Relaxed structures: RbH2SeI

In RbH2SeI, one I atom in 8 was replaced by S or Br. All runs used one cell of 40 atoms, in which the atoms and the lattice relaxed.

RbH2SeI (Pmma), relaxed in PBEsol:
{"group": "Pmma", "cell": {"a": 10.099, "b": 5.256, "c": 5.932}, "sites": [["H", "4k", 0.25, 0.204, 0.3925], ["I", "2f", 0.25, 0.5, 0.0372], ["Rb", "2a", 0, 0, 0], ["Se", "2e", 0.25, 0, 0.5707]]}

RbH2SeI (Pmma), relaxed in r2SCAN+D3(BJ):
{"group": "Pmma", "cell": {"a": 9.906, "b": 5.39, "c": 5.939}, "sites": [["H", "4k", 0.25, 0.1978, 0.3715], ["I", "2f", 0.25, 0.5, 0.9996], ["Rb", "2a", 0, 0, 0], ["Se", "2e", 0.25, 0, 0.5449]]}

S substituting for I in RbH2SeI (Pmma), 1 in 8, spin-polarized, relaxed in r2SCAN:
{"group": "Fmm2", "cell": {"a": 20.114, "b": 21.428, "c": 12.063}, "sites": [["H", "8c", 0, 0.0459, 0.8666], ["H", "8c", 0, 0.07, 0.4667], ["H", "8c", 0, 0.1688, 0.4789], ["H", "8c", 0, 0.1904, 0.9675], ["H", "16e", 0.2331, 0.0755, 0.553], ["H", "16e", 0.2334, 0.1746, 0.552], ["I", "4a", 0, 0, 0.2697], ["I", "8b", 0.25, 0.25, 0.2381], ["I", "8c", 0, 0.24, 0.2571], ["I", "8d", 0.2397, 0, 0.7392], ["Rb", "16e", 0.1235, 0.1312, 0.7809], ["Rb", "16e", 0.1275, 0.1205, 0.2177], ["S", "4a", 0, 0, 0.7871], ["Se", "8c", 0, 0.1165, 0.5576], ["Se", "8c", 0, 0.1257, 0.0083], ["Se", "16e", 0.2367, 0.1248, 0.4673]]}

S substituting for I in RbH2SeI (Pmma), 1 in 8, spin-polarized, relaxed in PBEsol:
{"group": "Fmm2", "cell": {"a": 20.112, "b": 21.242, "c": 11.304}, "sites": [["H", "8c", 0, 0.0474, 0.3725], ["H", "8c", 0, 0.0697, 0.9474], ["H", "8c", 0, 0.1707, 0.9544], ["H", "8c", 0, 0.1866, 0.4475], ["H", "16e", 0.2396, 0.0743, 0.0666], ["H", "16e", 0.2404, 0.1758, 0.0662], ["I", "4a", 0, 0, 0.7586], ["I", "8b", 0.25, 0.25, 0.2465], ["I", "8c", 0, 0.2407, 0.7518], ["I", "8d", 0.2431, 0, 0.247], ["Rb", "16e", 0.1231, 0.1286, 0.2728], ["Rb", "16e", 0.1274, 0.1217, 0.7253], ["S", "4a", 0, 0, 0.285], ["Se", "8c", 0, 0.1187, 0.044], ["Se", "8c", 0, 0.1243, 0.5092], ["Se", "16e", 0.2418, 0.1249, 0.9731]]}

S substituting for I in RbH2SeI (Pmma), 1 in 8, spin-polarized, relaxed in r2SCAN+D3(BJ):
{"group": "Fmm2", "cell": {"a": 19.791, "b": 21.52, "c": 11.628}, "sites": [["H", "8c", 0, 0.0457, 0.8596], ["H", "8c", 0, 0.0698, 0.4533], ["H", "8c", 0, 0.1685, 0.464], ["H", "8c", 0, 0.1886, 0.9596], ["H", "16e", 0.2339, 0.0757, 0.5641], ["H", "16e", 0.2342, 0.1749, 0.563], ["I", "4a", 0, 0, 0.2566], ["I", "8b", 0.25, 0.25, 0.2499], ["I", "8c", 0, 0.2411, 0.2491], ["I", "8d", 0.2412, 0, 0.751], ["Rb", "16e", 0.1236, 0.1301, 0.7758], ["Rb", "16e", 0.1278, 0.1212, 0.2198], ["S", "4a", 0, 0, 0.7768], ["Se", "8c", 0, 0.1167, 0.5466], ["Se", "8c", 0, 0.1247, 0.0045], ["Se", "16e", 0.237, 0.125, 0.4752]]}

S substituting for I in RbH2SeI (Pmma), 1 in 8, spin-polarized, relaxed in HSE06:
{"group": "Fmm2", "cell": {"a": 20.349, "b": 21.252, "c": 12.475}, "sites": [["H", "8c", 0, 0.0465, 0.8819], ["H", "8c", 0, 0.0698, 0.4755], ["H", "8c", 0, 0.1691, 0.4913], ["H", "8c", 0, 0.197, 0.9754], ["H", "16e", 0.2331, 0.0751, 0.542], ["H", "16e", 0.2337, 0.1748, 0.5411], ["I", "4a", 0, 0, 0.2809], ["I", "8b", 0.25, 0.25, 0.2249], ["I", "8c", 0, 0.2415, 0.2614], ["I", "8d", 0.24, 0, 0.7261], ["Rb", "16e", 0.1249, 0.1322, 0.7842], ["Rb", "16e", 0.1254, 0.1207, 0.2191], ["S", "4a", 0, 0, 0.8061], ["Se", "8c", 0, 0.1154, 0.5652], ["Se", "8c", 0, 0.1317, 0.014], ["Se", "16e", 0.2356, 0.1247, 0.4591]]}

Br substituting for I in RbH2SeI (Pmma), 1 in 8, relaxed in r2SCAN:
{"group": "Fmm2", "cell": {"a": 20.224, "b": 20.972, "c": 12.612}, "sites": [["Br", "4a", 0, 0, 0.7774], ["H", "8c", 0, 0.071, 0.947], ["H", "8c", 0, 0.0715, 0.4595], ["H", "8c", 0, 0.1723, 0.948], ["H", "8c", 0, 0.1723, 0.4633], ["H", "16e", 0.2472, 0.0749, 0.5436], ["H", "16e", 0.2478, 0.1757, 0.5436], ["I", "4a", 0, 0, 0.2702], ["I", "8b", 0.25, 0.25, 0.2288], ["I", "8c", 0, 0.248, 0.2711], ["I", "8d", 0.2476, 0, 0.7287], ["Rb", "16e", 0.1206, 0.1218, 0.76], ["Rb", "16e", 0.1262, 0.1246, 0.2448], ["Se", "8c", 0, 0.1209, 0.5432], ["Se", "8c", 0, 0.1214, 0.0294], ["Se", "16e", 0.249, 0.1253, 0.4616]]}

Br substituting for I in RbH2SeI (Pmma), 1 in 8, relaxed in PBEsol:
{"group": "Fmm2", "cell": {"a": 20.09, "b": 20.863, "c": 11.82}, "sites": [["Br", "4a", 0, 0, 0.7749], ["H", "8c", 0, 0.0701, 0.9363], ["H", "8c", 0, 0.0718, 0.4463], ["H", "8c", 0, 0.1734, 0.9375], ["H", "8c", 0, 0.1744, 0.4499], ["H", "16e", 0.2477, 0.0739, 0.5554], ["H", "16e", 0.2482, 0.1766, 0.5557], ["I", "4a", 0, 0, 0.2657], ["I", "8b", 0.25, 0.25, 0.2342], ["I", "8c", 0, 0.2482, 0.2667], ["I", "8d", 0.2483, 0, 0.7345], ["Rb", "16e", 0.1212, 0.1219, 0.7581], ["Rb", "16e", 0.1261, 0.1248, 0.245], ["Se", "8c", 0, 0.1215, 0.0262], ["Se", "8c", 0, 0.1222, 0.5375], ["Se", "16e", 0.2492, 0.1253, 0.466]]}

Br substituting for I in RbH2SeI (Pmma), 1 in 8, relaxed in r2SCAN+D3(BJ):
{"group": "Fmm2", "cell": {"a": 19.775, "b": 21.256, "c": 11.953}, "sites": [["Br", "4a", 0, 0, 0.7612], ["H", "8c", 0, 0.0715, 0.4412], ["H", "8c", 0, 0.0716, 0.9326], ["H", "8c", 0, 0.1715, 0.4449], ["H", "8c", 0, 0.1721, 0.932], ["H", "16e", 0.247, 0.0753, 0.5612], ["H", "16e", 0.2471, 0.1753, 0.5614], ["I", "4a", 0, 0, 0.2511], ["I", "8b", 0.25, 0.25, 0.2475], ["I", "8c", 0, 0.2488, 0.2527], ["I", "8d", 0.2489, 0, 0.7478], ["Rb", "16e", 0.1214, 0.1216, 0.7563], ["Rb", "16e", 0.126, 0.125, 0.245], ["Se", "8c", 0, 0.1206, 0.5291], ["Se", "8c", 0, 0.122, 0.0184], ["Se", "16e", 0.2485, 0.1253, 0.475]]}

Br substituting for I in RbH2SeI (Pmma), 1 in 8, relaxed in HSE06:
{"group": "Fmm2", "cell": {"a": 20.372, "b": 20.648, "c": 13.272}, "sites": [["Br", "4a", 0, 0, 0.796], ["H", "8c", 0, 0.0702, 0.9659], ["H", "8c", 0, 0.0727, 0.4753], ["H", "8c", 0, 0.1727, 0.968], ["H", "8c", 0, 0.1748, 0.4797], ["H", "16e", 0.2474, 0.0742, 0.5258], ["H", "16e", 0.2482, 0.1763, 0.5258], ["I", "4a", 0, 0, 0.2928], ["I", "8b", 0.25, 0.25, 0.2079], ["I", "8c", 0, 0.2491, 0.2933], ["I", "8d", 0.2483, 0, 0.7073], ["Rb", "16e", 0.1214, 0.1213, 0.758], ["Rb", "16e", 0.1255, 0.125, 0.2468], ["Se", "8c", 0, 0.1208, 0.0447], ["Se", "8c", 0, 0.1224, 0.5552], ["Se", "16e", 0.2488, 0.1252, 0.4479]]}
